Relaxed structures from a DFT study of an O vacancy near the interface of amorphous HfO2 on amorphous SiO2

They can include metastable forms and reference structures, such as a clean host or a free molecule. Learned potentials proposed many of the starting structures, and made any amorphous part.

A reaction's end (Hf40O149Si35), relaxed in r2SCAN:
224
Lattice="11 0 0 0 11 0 0 0 24.3671" pbc="T T T"
O 7.035 3.694 0.076
Si 7.991 2.375 0.189
Hf 8.049 7.355 0.163
Hf 3.324 10.771 0.212
O 1.219 3.263 0.568
O 0.809 8.74 0.581
O 7.016 1.262 0.925
Hf 4.341 7.613 0.897
O 9.31 2.8 1.08
Hf 10.604 4.614 1.153
O 6.257 8.014 1.237
O 1.649 0.278 1.262
O 9.04 8.715 1.418
Hf 10.826 10.416 1.397
O 8.732 5.82 1.488
Hf 7.264 10.085 1.486
O 3.991 0.903 1.863
O 3.45 9.289 1.869
O 9.005 0.149 1.987
Hf 2.235 2.105 2.075
O 0.665 5.866 2.287
O 4.168 3.388 2.519
O 3.456 6.714 2.467
Hf 5.66 1.964 2.687
O 0.163 1.371 2.912
O 5.838 10.803 2.927
O 7.382 3.019 2.973
O 0.211 9.143 3.012
Hf 9.245 1.883 3.117
O 9.828 4.121 3.233
Hf 7.917 4.973 3.216
Hf 1.639 7.636 3.212
O 7.551 9.155 3.321
O 1.513 3.449 3.414
Hf 9.343 8.297 3.43
Hf 3.733 10.46 3.495
O 5.996 5.514 3.629
Hf 4.029 5.099 3.668
O 2.549 1.008 3.922
Hf 0.405 4.983 4.336
O 8.36 6.675 4.329
O 8.193 0.601 4.38
O 10.935 7.104 4.411
O 2.773 8.759 4.455
O 5.38 1.699 4.625
O 2.209 5.981 4.583
Hf 6.676 10.126 4.861
Hf 1.134 1.965 5.012
O 10.02 2.321 5.174
O 4.684 10.198 5.224
O 3.906 3.894 5.314
O 9.303 9.099 5.334
O 7.665 4.432 5.441
O 6.157 8.19 5.446
O 4.498 6.302 5.571
Hf 6.565 6.239 5.697
O 0.313 0.163 5.76
O 1.304 3.874 5.826
O 10.203 5.298 6.036
Hf 9.223 0.326 6.098
Hf 4.132 8.384 6.125
Hf 9.866 7.306 6.231
Hf 4.484 2.213 6.334
O 2.459 1.647 6.618
Hf 9.102 3.617 6.575
Hf 2.782 5.167 6.579
O 7.315 10.65 6.707
O 8.073 6.81 7.057
O 0.489 8.051 7.146
O 8.402 1.833 7.161
Hf 0.825 10.091 7.336
O 3.175 7.037 7.447
O 2.784 9.744 7.362
O 4.921 0.578 7.531
O 5.952 2.905 7.576
O 9.8 10.342 7.823
O 3.46 3.708 7.932
O 5.101 8.763 7.885
O 0.026 3.054 8.002
O 1.287 5.509 8.027
O 5.86 5.783 8.059
Hf 6.797 0.997 8.239
Hf 1.867 2.271 8.486
O 8.819 4.261 8.48
O 0.891 0.508 8.791
Hf 1.702 7.411 8.803
Hf 7.815 6.055 8.945
Hf 4.054 10.356 8.941
Hf 5.155 4.01 9.225
Hf 10.839 4.638 9.223
O 9.82 6.515 9.231
Hf 4.927 7.384 9.32
O 3.368 1.3 9.482
O 0.457 8.956 9.585
O 6.13 10.458 9.589
O 8.468 1.156 9.665
O 3.209 8.496 9.66
O 6.957 7.619 9.799
Hf 10.093 10.853 9.804
O 3.808 5.804 9.909
O 6.012 2.222 10.029
O 6.9 4.654 10.194
O 1.43 3.542 10.259
O 1.087 6.267 10.497
Hf 8.008 2.941 10.598
O 9.075 9.278 10.662
O 9.885 3.712 10.886
Hf 10.422 7.686 10.881
O 4.038 3.657 11.001
Hf 7.064 9.363 11.001
O 3.92 10.59 11.229
O 10.724 0.883 11.337
O 5.134 8.328 11.281
Hf 4.197 1.673 11.394
Hf 2.636 5.079 11.416
Hf 0.364 2.62 11.863
O 8.978 6.644 11.88
Si 4.182 9.31 12.181
O 7.362 10.903 12.167
O 2.381 1.888 12.276
O 7.847 2.462 12.457
O 0.36 7.895 12.57
O 5.436 1.564 12.906
O 1.001 4.312 12.995
O 3.466 5.93 12.994
O 7.26 8.205 12.979
O 2.907 8.737 12.982
Si 7.002 1.199 13.05
Si 8.397 7.052 13.309
O 5.22 9.744 13.387
Si 1.67 1.494 13.804
O 1.858 10.892 13.951
O 7.722 5.844 14.14
Si 0.055 7.621 14.12
Si 6.161 8.676 14.143
O 9.641 4.113 14.266
O 9.449 7.804 14.295
Si 2.264 9.408 14.333
Si 0.224 4.574 14.43
Si 4.308 6.057 14.363
O 5.353 7.318 14.411
O 7.443 0.924 14.584
O 5.054 4.626 14.576
O 0.407 6.151 14.655
O 2.761 2.14 14.841
O 0.968 8.658 14.936
Si 8.393 4.741 15.129
O 7.037 9.389 15.302
O 3.373 9.365 15.51
O 7.203 3.799 15.725
O 3.457 6.3 15.74
O 0.678 3.873 15.807
Si 7.659 10.855 15.753
Si 5.583 3.903 15.935
O 4.923 2.447 16.219
Si 3.367 2 16.323
O 9.211 10.897 16.253
O 9.123 5.44 16.392
O 0.294 1.44 16.833
O 3.075 0.533 16.916
Si 3.351 9.96 17.009
O 6.846 0.291 17.072
Si 0.892 2.949 17.111
O 5.056 4.812 17.193
Si 4.194 6.199 17.191
O 2.496 2.94 17.33
O 5.313 7.342 17.441
Si 10.005 0.656 17.456
O 4.774 9.839 17.681
O 2.37 9.081 17.945
Si 8.94 5.722 17.966
O 9.145 1.811 18.235
O 7.63 6.568 18.203
Si 6.16 10.38 18.195
O 3.089 6.483 18.341
O 0.164 3.466 18.471
O 10.21 6.547 18.51
Si 6.441 7.526 18.588
O 7.006 9.044 18.555
O 10.387 10.588 18.617
O 8.716 4.343 18.768
Si 2.6 7.889 19.029
Si 9.688 3.103 19.065
O 5.949 0.265 19.511
O 1.217 7.623 19.758
Si 10.678 7.232 19.89
O 5.906 7.113 20.065
Si 9.884 10.203 20.115
O 3.656 8.386 20.173
O 9.86 8.594 20.232
O 8.404 10.768 20.418
Si 7.003 0.517 20.689
O 9.669 2.866 20.68
O 7.195 2.104 20.806
O 10.486 6.167 21.104
Si 4.722 7.559 21.079
O 10.883 10.89 21.196
Si 8.354 2.86 21.637
O 3.928 6.287 21.688
O 7.813 4.334 22.01
O 6.335 10.973 22.046
O 5.408 8.496 22.235
Si 0.414 0.338 22.648
O 0.979 1.876 22.6
O 1.029 7.513 22.638
O 5.202 4.237 22.663
Si 10.666 6.576 22.667
O 2.591 4.121 22.772
Si 3.873 5.153 22.864
O 8.542 2.051 23.047
Si 6.143 9.72 23.013
O 1.721 10.292 22.958
Si 6.689 4.638 23.151
O 9.421 7.442 23.155
Si 1.977 2.804 23.504
O 6.773 6.169 23.573
Si 1.588 8.69 23.559
O 10.783 5.327 23.701
O 3.189 8.628 23.844
O 7.514 9.332 23.787
O 10.44 0.042 23.874
O 3.116 1.793 24.066
O 3.927 5.936 24.27
O 5.276 10.244 24.3

A reaction's end (H2Hf40O149Si35), relaxed in HSE06:
226
Lattice="11 0 0 0 11 0 0 0 24.3671" pbc="T T T"
O 6.985 3.688 0.053
Si 7.957 2.386 0.176
Hf 8.025 7.357 0.154
Hf 3.309 10.782 0.205
O 1.178 3.266 0.554
O 0.772 8.763 0.55
O 7 1.274 0.93
Hf 4.32 7.623 0.882
O 9.274 2.821 1.059
Hf 10.579 4.627 1.144
O 6.233 8.027 1.214
O 1.643 0.274 1.261
O 9.011 8.717 1.408
Hf 10.815 10.426 1.377
O 8.715 5.833 1.495
Hf 7.252 10.093 1.482
O 3.979 0.917 1.855
O 3.454 9.304 1.853
O 8.995 0.155 1.969
Hf 2.217 2.109 2.057
O 0.655 5.865 2.281
O 4.163 3.406 2.517
O 3.448 6.725 2.461
Hf 5.644 1.975 2.679
O 0.147 1.38 2.885
O 5.829 10.813 2.92
O 7.371 3.026 2.972
O 0.198 9.134 2.983
Hf 9.233 1.887 3.097
O 9.821 4.121 3.216
Hf 7.912 4.973 3.226
Hf 1.63 7.634 3.212
O 7.54 9.163 3.313
O 1.499 3.445 3.403
Hf 9.333 8.302 3.416
Hf 3.724 10.472 3.481
O 6 5.526 3.633
Hf 4.032 5.114 3.667
O 2.534 1.015 3.901
Hf 0.403 4.983 4.314
O 8.355 6.686 4.33
O 8.193 0.605 4.368
O 10.93 7.107 4.392
O 2.763 8.768 4.439
O 5.356 1.699 4.612
O 2.206 5.983 4.574
Hf 6.669 10.133 4.849
Hf 1.129 1.974 4.995
O 10.014 2.329 5.162
O 4.678 10.19 5.201
O 3.904 3.906 5.309
O 9.309 9.097 5.318
O 7.672 4.444 5.435
O 6.155 8.199 5.448
O 4.5 6.309 5.559
O 0.305 0.173 5.722
Hf 6.57 6.255 5.692
O 1.296 3.879 5.809
O 10.203 5.3 6.008
Hf 9.219 0.34 6.086
Hf 4.126 8.386 6.111
Hf 9.864 7.304 6.209
Hf 4.476 2.22 6.325
O 2.454 1.66 6.605
Hf 9.111 3.629 6.57
Hf 2.773 5.165 6.569
O 7.322 10.665 6.689
O 8.086 6.803 7.056
O 0.487 8.049 7.127
O 8.411 1.843 7.161
O 2.785 9.729 7.338
Hf 0.829 10.091 7.28
O 3.183 7.028 7.441
O 4.924 0.585 7.517
O 5.954 2.905 7.559
O 9.821 10.341 7.794
O 3.464 3.707 7.921
O 5.096 8.771 7.868
O 0.046 3.06 8.018
O 1.288 5.51 8.018
O 5.873 5.791 8.058
Hf 6.798 1 8.23
Hf 1.871 2.27 8.485
O 8.844 4.274 8.474
O 0.913 0.493 8.729
Hf 1.7 7.412 8.78
Hf 7.833 6.059 8.948
Hf 4.047 10.353 8.919
Hf 5.176 4.014 9.198
O 9.837 6.51 9.242
Hf 10.857 4.632 9.251
Hf 4.937 7.394 9.298
O 3.368 1.29 9.472
O 3.214 8.493 9.64
O 0.458 8.944 9.58
O 6.122 10.465 9.57
O 8.483 1.142 9.664
O 6.961 7.633 9.772
Hf 10.126 10.845 9.777
O 3.838 5.808 9.913
O 6.023 2.217 10.004
O 6.92 4.644 10.168
O 1.446 3.561 10.282
O 1.11 6.26 10.476
Hf 8.025 2.935 10.586
O 9.096 9.288 10.664
O 9.894 3.671 10.886
Hf 10.432 7.679 10.875
O 4.07 3.654 10.962
Hf 7.078 9.373 10.972
O 3.911 10.589 11.218
O 10.876 0.847 11.26
O 5.144 8.346 11.255
Hf 4.235 1.67 11.359
Hf 2.676 5.076 11.381
O 8.949 6.643 11.825
Hf 0.4 2.587 11.92
Si 4.181 9.309 12.162
O 7.346 10.907 12.151
O 2.466 1.954 12.303
O 7.772 2.476 12.439
O 0.383 7.767 12.566
O 5.409 1.536 12.917
O 7.261 8.215 12.934
Si 6.973 1.192 13.041
O 3.452 5.873 13.023
O 2.92 8.698 12.964
O 0.901 4.252 13.122
H 9.71 2.239 13.185
Si 8.377 7.039 13.255
O 5.205 9.735 13.38
H 10.324 1.927 13.57
Si 1.788 1.48 13.793
O 2.042 10.894 13.921
O 7.66 5.85 14.07
Si 0.056 7.595 14.12
Si 6.161 8.662 14.102
O 9.446 7.755 14.244
Si 2.288 9.382 14.312
Si 4.311 6.045 14.377
O 5.355 7.305 14.357
O 9.602 4.236 14.493
O 7.459 0.914 14.562
Si 0.202 4.607 14.557
O 5.046 4.618 14.624
O 0.45 6.181 14.772
O 2.776 2.162 14.889
O 0.919 8.73 14.859
Si 8.303 4.886 15.208
O 7.05 9.369 15.251
O 3.337 9.276 15.537
Si 7.648 10.832 15.723
O 7.184 3.869 15.799
O 3.527 6.338 15.782
O 0.674 3.865 15.909
Si 5.566 3.901 15.985
O 4.956 2.425 16.237
O 9.191 10.877 16.246
Si 3.408 1.974 16.35
O 8.841 5.782 16.436
O 0.302 1.389 16.826
O 3.184 0.487 16.899
O 6.786 0.234 17.018
Si 3.361 9.911 17.015
Si 0.919 2.881 17.161
Si 4.285 6.215 17.219
O 4.986 4.749 17.253
Si 10.009 0.611 17.446
O 2.518 2.859 17.381
O 5.565 7.191 17.413
O 4.782 9.674 17.68
Si 8.94 5.766 18.036
O 2.337 9.142 17.997
O 9.154 1.751 18.239
Si 6.152 10.31 18.158
O 3.232 6.621 18.372
O 0.219 3.341 18.549
O 10.296 6.493 18.499
O 7.057 9.024 18.535
O 8.786 4.272 18.593
O 10.39 10.54 18.598
O 7.756 6.554 18.721
Si 6.505 7.51 18.687
Si 9.701 3.049 19.049
Si 2.611 7.957 19.074
O 5.94 0.213 19.46
O 1.244 7.571 19.761
Si 10.704 7.205 19.886
O 5.791 7.214 20.098
Si 9.884 10.177 20.099
O 9.894 8.571 20.217
O 3.574 8.49 20.279
O 8.398 10.732 20.394
Si 6.988 0.467 20.646
O 9.604 2.877 20.664
O 7.16 2.054 20.779
O 10.483 6.158 21.107
Si 4.634 7.613 21.137
O 10.864 10.892 21.179
Si 8.289 2.841 21.614
O 3.853 6.313 21.696
O 7.733 4.309 21.973
O 6.308 10.916 21.989
O 5.356 8.475 22.323
Si 0.403 0.348 22.625
O 0.97 1.883 22.572
O 5.15 4.262 22.647
O 0.996 7.54 22.625
Si 10.643 6.594 22.661
O 2.552 4.131 22.771
Si 3.824 5.171 22.86
O 1.707 10.307 22.937
O 8.49 2.054 23.032
Si 6.121 9.722 23.021
Si 6.641 4.636 23.134
O 9.386 7.445 23.135
Si 1.942 2.814 23.496
Si 1.56 8.714 23.54
O 6.761 6.156 23.572
O 10.764 5.357 23.706
O 3.154 8.649 23.848
O 7.494 9.343 23.787
O 10.438 0.067 23.857
O 3.077 1.814 24.083
O 3.891 5.947 24.265
O 5.264 10.29 24.288

A reaction's end (H2Hf40O149Si35), relaxed in HSE06:
226
Lattice="11 0 0 0 11 0 0 0 24.3671" pbc="T T T"
O 6.963 3.702 0.07
Si 7.934 2.397 0.188
Hf 8.038 7.362 0.156
Hf 3.306 10.792 0.185
O 1.186 3.252 0.537
O 0.737 8.778 0.51
O 6.979 1.281 0.94
Hf 4.336 7.651 0.876
O 9.268 2.835 1.042
Hf 10.604 4.636 1.135
O 1.651 0.271 1.228
O 6.255 8.033 1.245
O 9.007 8.724 1.419
Hf 10.813 10.444 1.354
O 8.747 5.822 1.45
Hf 7.253 10.09 1.497
O 3.979 0.925 1.836
O 3.416 9.292 1.864
O 8.996 0.173 1.958
Hf 2.208 2.1 2.044
O 0.691 5.878 2.266
O 4.195 3.418 2.522
O 3.484 6.743 2.454
Hf 5.655 1.983 2.679
O 0.167 1.399 2.812
O 7.385 3.038 2.949
O 5.816 10.819 2.915
O 0.23 9.162 2.96
Hf 9.265 1.907 3.076
O 9.849 4.142 3.197
Hf 7.932 4.979 3.175
Hf 1.671 7.663 3.197
O 1.519 3.448 3.392
Hf 9.369 8.351 3.432
O 7.582 9.239 3.351
Hf 3.724 10.476 3.476
O 6.035 5.583 3.566
Hf 4.082 5.135 3.654
O 2.545 1.026 3.884
Hf 0.453 5.014 4.294
O 8.376 6.719 4.284
O 8.225 0.652 4.374
O 10.973 7.136 4.382
O 2.774 8.785 4.457
O 5.433 1.694 4.635
O 2.265 6.003 4.562
Hf 6.664 10.229 4.86
Hf 1.183 2.022 5.002
O 10.063 2.354 5.129
O 4.667 10.232 5.211
O 3.984 3.923 5.303
O 9.382 9.112 5.338
O 7.665 4.475 5.366
O 6.188 8.274 5.419
O 0.336 0.209 5.648
O 4.58 6.332 5.554
Hf 6.651 6.338 5.614
O 1.364 3.921 5.795
O 10.228 5.315 5.943
Hf 9.254 0.379 6.091
Hf 4.174 8.407 6.113
Hf 9.905 7.317 6.218
Hf 4.552 2.251 6.35
Hf 9.101 3.66 6.481
O 2.529 1.687 6.582
Hf 2.856 5.183 6.567
O 7.363 10.718 6.698
O 8.105 6.838 7.039
O 0.532 8.076 7.119
O 8.488 1.874 7.197
Hf 0.889 10.114 7.169
O 2.833 9.713 7.342
O 3.268 7.037 7.451
O 4.984 0.623 7.553
O 6.037 2.92 7.615
O 9.896 10.353 7.772
O 3.539 3.719 7.931
O 5.159 8.793 7.858
O 0.123 3.06 7.979
O 1.34 5.576 7.955
O 5.934 5.792 8.165
Hf 6.874 1.035 8.291
O 8.969 4.438 8.282
Hf 1.919 2.28 8.47
O 0.993 0.486 8.602
Hf 1.756 7.475 8.754
Hf 4.097 10.366 8.919
Hf 7.888 6.05 8.974
Hf 10.896 4.686 9.127
O 9.889 6.587 9.224
Hf 5.29 4.007 9.258
Hf 5.032 7.424 9.3
O 3.38 1.28 9.495
O 3.283 8.502 9.646
O 0.501 8.971 9.615
O 6.174 10.458 9.57
O 8.545 1.103 9.741
Hf 10.244 10.83 9.745
O 7.048 7.679 9.789
O 3.959 5.819 9.947
O 6.047 2.167 10.097
O 7.094 4.532 10.16
O 1.446 3.622 10.256
O 1.179 6.304 10.418
O 9.875 3.804 10.733
O 9.174 9.351 10.756
Hf 8.066 2.779 10.903
Hf 10.47 7.688 10.878
O 4.079 3.639 10.972
Hf 7.145 9.438 11
O 0.218 0.874 11.059
O 3.936 10.582 11.218
Hf 2.721 5.113 11.302
O 5.219 8.365 11.264
Hf 4.204 1.667 11.372
Hf 0.225 2.667 11.775
O 8.956 6.665 11.814
O 7.241 0.053 12.149
H 9.468 2.079 12.231
Si 4.227 9.303 12.155
O 2.384 1.952 12.34
O 0.439 7.627 12.573
O 7.309 2.654 12.679
O 2.955 8.676 12.938
O 3.388 5.86 13.018
O 7.294 8.243 12.97
O 5.145 1.393 13.072
Si 6.743 1.216 13.169
O 0.781 4.022 13.229
Si 8.394 7.04 13.253
O 5.215 9.708 13.409
H 0.399 1.642 13.748
Si 1.88 1.379 13.763
O 1.955 10.806 13.908
O 7.673 5.841 14.055
Si 0.078 7.482 14.12
Si 6.158 8.624 14.125
O 9.479 7.736 14.238
O 5.347 7.258 14.326
Si 2.306 9.298 14.297
Si 4.263 6.031 14.36
O 9.502 4.099 14.548
O 7.308 0.862 14.64
Si 0.093 4.477 14.624
O 4.965 4.591 14.615
O 0.38 6.05 14.778
O 2.636 2.119 14.949
O 0.982 8.586 14.863
Si 8.237 4.851 15.214
O 7.008 9.307 15.319
O 3.359 9.278 15.519
O 7.094 3.88 15.827
O 3.486 6.356 15.764
Si 7.585 10.783 15.779
O 0.573 3.79 15.998
Si 5.481 3.887 15.981
O 4.886 2.4 16.211
O 9.143 10.857 16.251
Si 3.353 1.941 16.386
O 8.8 5.758 16.43
O 3.16 0.451 16.914
O 0.278 1.313 16.885
Si 3.344 9.876 17.014
O 6.762 0.184 17.1
Si 0.874 2.808 17.232
O 4.875 4.715 17.246
Si 4.218 6.2 17.212
O 2.478 2.818 17.424
O 5.517 7.146 17.421
Si 9.954 0.562 17.473
O 4.746 9.63 17.709
Si 8.906 5.735 18.03
O 2.295 9.111 17.966
Si 6.11 10.254 18.22
O 9.115 1.712 18.266
O 3.164 6.602 18.363
O 10.243 6.494 18.5
O 0.205 3.258 18.633
O 8.789 4.236 18.577
O 7.012 8.964 18.585
O 10.303 10.472 18.612
O 7.698 6.481 18.723
Si 6.457 7.447 18.702
Si 9.666 3.006 19.08
Si 2.563 7.946 19.067
O 5.877 0.151 19.522
O 1.186 7.596 19.751
Si 10.656 7.195 19.891
O 5.736 7.149 20.107
Si 9.821 10.147 20.129
O 3.542 8.478 20.259
O 9.827 8.541 20.259
O 8.341 10.713 20.438
Si 6.935 0.457 20.688
O 9.55 2.856 20.69
O 7.104 2.048 20.78
O 10.475 6.135 21.105
Si 4.595 7.607 21.136
O 10.826 10.883 21.169
Si 8.23 2.834 21.628
O 3.8 6.327 21.712
O 7.696 4.309 21.983
O 6.263 10.945 22.051
O 5.34 8.483 22.299
O 0.963 1.887 22.541
Si 0.391 0.354 22.603
O 1 7.541 22.6
O 5.128 4.285 22.66
Si 10.655 6.585 22.654
O 2.537 4.139 22.769
Si 3.797 5.186 22.875
O 1.694 10.312 22.905
O 8.432 2.044 23.04
Si 6.109 9.707 23.037
O 9.396 7.429 23.136
Si 6.617 4.653 23.153
Si 1.939 2.807 23.473
Si 1.55 8.723 23.517
O 6.745 6.174 23.587
O 10.798 5.352 23.694
O 10.43 0.093 23.841
O 3.141 8.665 23.841
O 7.494 9.333 23.778
O 3.084 1.801 24.029
O 3.875 5.969 24.275
O 5.259 10.225 24.332

A reaction's end (Hf40O149Si35), relaxed in HSE06:
224
Lattice="11 0 0 0 11 0 0 0 24.3671" pbc="T T T"
O 7.019 3.685 0.069
Si 7.98 2.376 0.188
Hf 8.04 7.353 0.157
Hf 3.324 10.774 0.214
O 1.202 3.265 0.561
O 0.794 8.758 0.559
O 7.015 1.265 0.933
Hf 4.333 7.614 0.89
O 9.297 2.809 1.073
Hf 10.593 4.623 1.147
O 6.247 8.019 1.222
O 1.656 0.272 1.271
O 9.02 8.712 1.416
Hf 10.831 10.42 1.386
O 8.73 5.823 1.494
Hf 7.263 10.085 1.486
O 3.991 0.91 1.865
O 3.467 9.298 1.859
O 9.008 0.147 1.977
Hf 2.23 2.105 2.069
O 0.663 5.861 2.289
O 4.17 3.398 2.529
O 3.452 6.716 2.464
Hf 5.654 1.968 2.691
O 0.158 1.369 2.903
O 5.837 10.809 2.927
O 7.381 3.02 2.975
O 0.207 9.129 2.992
Hf 9.244 1.88 3.106
O 9.828 4.119 3.224
Hf 7.92 4.968 3.223
Hf 1.637 7.628 3.22
O 7.547 9.163 3.32
O 1.504 3.441 3.411
Hf 9.339 8.304 3.426
Hf 3.729 10.465 3.49
O 6.003 5.524 3.633
Hf 4.036 5.109 3.675
O 2.543 1.011 3.914
Hf 0.408 4.979 4.323
O 8.357 6.685 4.328
O 8.199 0.602 4.375
O 10.934 7.104 4.403
O 2.773 8.762 4.444
O 5.369 1.699 4.626
O 2.212 5.98 4.581
Hf 6.673 10.135 4.856
Hf 1.133 1.966 5.007
O 10.019 2.325 5.168
O 4.68 10.193 5.213
O 3.912 3.906 5.321
O 9.311 9.096 5.33
O 7.673 4.444 5.432
O 6.156 8.202 5.454
O 4.505 6.31 5.567
Hf 6.574 6.257 5.684
O 0.309 0.174 5.762
O 1.305 3.876 5.817
O 10.207 5.298 6.017
Hf 9.22 0.339 6.098
Hf 4.13 8.39 6.127
Hf 9.866 7.303 6.219
Hf 4.48 2.218 6.337
O 2.458 1.655 6.618
Hf 9.107 3.626 6.567
Hf 2.78 5.166 6.578
O 7.318 10.667 6.697
O 8.08 6.802 7.056
O 0.48 8.056 7.144
O 8.402 1.846 7.159
Hf 0.82 10.096 7.332
O 3.177 7.033 7.443
O 2.776 9.734 7.367
O 4.92 0.583 7.533
O 5.947 2.905 7.579
O 9.805 10.357 7.821
O 3.461 3.708 7.934
O 5.093 8.765 7.887
O 0.043 3.062 8.013
O 1.286 5.519 8.024
O 5.862 5.786 8.08
Hf 6.795 1.003 8.24
Hf 1.872 2.273 8.489
O 8.839 4.28 8.466
O 0.896 0.508 8.787
Hf 1.703 7.42 8.793
Hf 7.819 6.053 8.948
Hf 4.056 10.356 8.941
Hf 5.162 4.011 9.229
Hf 10.847 4.645 9.23
O 9.822 6.515 9.251
Hf 4.931 7.385 9.321
O 3.369 1.298 9.493
O 0.457 8.957 9.583
O 6.13 10.459 9.582
O 8.466 1.153 9.659
O 3.214 8.494 9.658
O 6.955 7.619 9.798
Hf 10.1 10.858 9.803
O 3.826 5.801 9.921
O 6.02 2.225 10.028
O 6.917 4.643 10.187
O 1.435 3.553 10.271
O 1.099 6.274 10.49
Hf 8.011 2.929 10.605
O 9.083 9.284 10.661
O 9.888 3.705 10.879
Hf 10.428 7.691 10.886
O 4.04 3.655 11.002
Hf 7.067 9.363 10.993
O 3.929 10.593 11.233
O 10.728 0.899 11.325
O 5.136 8.339 11.281
Hf 4.192 1.674 11.404
Hf 2.649 5.087 11.415
Hf 0.368 2.628 11.87
O 8.979 6.652 11.877
Si 4.187 9.317 12.187
O 7.36 10.894 12.165
O 2.381 1.888 12.297
O 7.857 2.446 12.459
O 0.367 7.868 12.578
O 5.447 1.562 12.901
Si 7.007 1.189 13.049
O 0.985 4.309 13.011
O 3.472 5.927 13.004
O 7.262 8.201 12.972
O 2.907 8.76 12.987
Si 8.399 7.05 13.305
O 5.223 9.739 13.394
Si 1.649 1.489 13.814
O 1.771 10.881 13.933
O 7.725 5.84 14.128
Si 0.053 7.605 14.126
Si 6.17 8.673 14.137
O 9.632 4.109 14.296
O 9.449 7.799 14.289
Si 2.236 9.42 14.328
Si 0.214 4.565 14.447
Si 4.315 6.06 14.369
O 5.36 7.318 14.41
O 7.453 0.912 14.579
O 5.053 4.629 14.586
O 0.394 6.139 14.673
O 2.751 2.076 14.87
O 0.967 8.637 14.94
Si 8.383 4.752 15.139
O 7.055 9.382 15.289
O 3.339 9.424 15.507
O 7.196 3.809 15.731
O 3.477 6.311 15.749
Si 7.672 10.845 15.745
O 0.674 3.864 15.82
Si 5.577 3.902 15.941
O 4.918 2.448 16.215
O 9.22 10.896 16.25
Si 3.369 1.991 16.346
O 9.09 5.473 16.397
O 0.302 1.434 16.835
O 3.102 0.545 16.993
Si 3.351 9.969 17.02
O 6.854 0.269 17.061
Si 0.896 2.941 17.12
O 5.046 4.797 17.201
Si 4.208 6.194 17.199
O 2.497 2.946 17.333
Si 10.013 0.652 17.453
O 5.348 7.309 17.454
O 4.79 9.801 17.647
Si 8.95 5.722 17.977
O 2.379 9.083 17.956
O 9.155 1.804 18.231
Si 6.162 10.361 18.179
O 3.104 6.492 18.343
O 7.655 6.564 18.279
O 0.175 3.443 18.486
O 10.228 6.535 18.511
Si 6.451 7.516 18.613
O 7.007 9.035 18.562
O 10.396 10.588 18.613
O 8.734 4.33 18.75
Si 2.608 7.89 19.033
Si 9.694 3.09 19.066
O 5.949 0.255 19.486
O 1.227 7.613 19.753
Si 10.689 7.23 19.887
O 5.901 7.118 20.084
Si 9.891 10.203 20.108
O 3.654 8.386 20.182
O 9.878 8.595 20.22
O 8.407 10.76 20.4
Si 7.002 0.496 20.668
O 9.652 2.858 20.679
O 7.186 2.081 20.802
O 10.489 6.176 21.106
Si 4.713 7.555 21.089
O 10.881 10.893 21.192
Si 8.335 2.845 21.633
O 3.918 6.28 21.685
O 7.79 4.315 22.001
O 6.331 10.938 22.012
O 5.393 8.479 22.256
Si 0.423 0.345 22.637
O 0.992 1.879 22.585
O 1.018 7.531 22.631
O 5.19 4.237 22.661
Si 10.661 6.59 22.665
O 2.588 4.12 22.776
Si 3.866 5.153 22.862
O 1.726 10.3 22.947
O 8.524 2.048 23.047
Si 6.136 9.711 23.006
Si 6.677 4.628 23.147
O 9.41 7.444 23.148
Si 1.968 2.809 23.506
Si 1.581 8.704 23.548
O 6.776 6.153 23.574
O 10.782 5.349 23.705
O 3.175 8.636 23.849
O 7.503 9.329 23.785
O 10.457 0.06 23.867
O 3.099 1.804 24.091
O 3.922 5.94 24.262
O 5.271 10.261 24.279
